Relaxed crystal structures

Mn2Co4GeSi (P4/mmm), relaxed in r2SCAN:
{"group": "P4/mmm", "cell": {"a": 3.98, "c": 5.642}, "sites": [["Co", "4i", 0, 0.5, 0.2439], ["Mn", "1b", 0, 0, 0.5], ["Mn", "1c", 0.5, 0.5, 0], ["Si", "1a", 0, 0, 0], ["Ge", "1d", 0.5, 0.5, 0.5]]}

TiFe3Co8Si4 (Pm-3m), relaxed in r2SCAN:
{"group": "Pm-3m", "cell": {"a": 5.627}, "sites": [["Ti", "1a", 0, 0, 0], ["Fe", "3c", 0, 0.5, 0.5], ["Co", "8g", 0.2527, 0.2527, 0.2527], ["Si", "1b", 0.5, 0.5, 0.5], ["Si", "3d", 0.5, 0, 0]]}

MnFeNiSi (F-43m), relaxed in r2SCAN:
{"group": "F-43m", "cell": {"a": 5.628}, "sites": [["Mn", "4a", 0, 0, 0], ["Si", "4b", 0.5, 0.5, 0.5], ["Fe", "4c", 0.25, 0.25, 0.25], ["Ni", "4d", 0.75, 0.75, 0.75]]}

MnCoRhSi (P4/nmm), relaxed in r2SCAN:
{"group": "P4/nmm", "origin": 2, "cell": {"a": 4.064, "c": 5.84}, "sites": [["Mn", "2c", 0.25, 0.25, 0.2268], ["Co", "2a", 0.75, 0.25, 0], ["Rh", "2b", 0.75, 0.25, 0.5], ["Si", "2c", 0.25, 0.25, 0.7625]]}

Mn2Co4GeSi (Amm2), relaxed in r2SCAN:
{"group": "Amm2", "cell": {"a": 3.978, "b": 5.596, "c": 8.101}, "sites": [["Si", "2a", 0, 0, 0.3333], ["Mn", "2a", 0, 0, 0.8483], ["Co", "4d", 0, 0.2544, 0.0938], ["Ge", "2b", 0.5, 0, 0.6133], ["Mn", "2b", 0.5, 0, 0.1008], ["Co", "4e", 0.5, 0.2607, 0.8548]]}
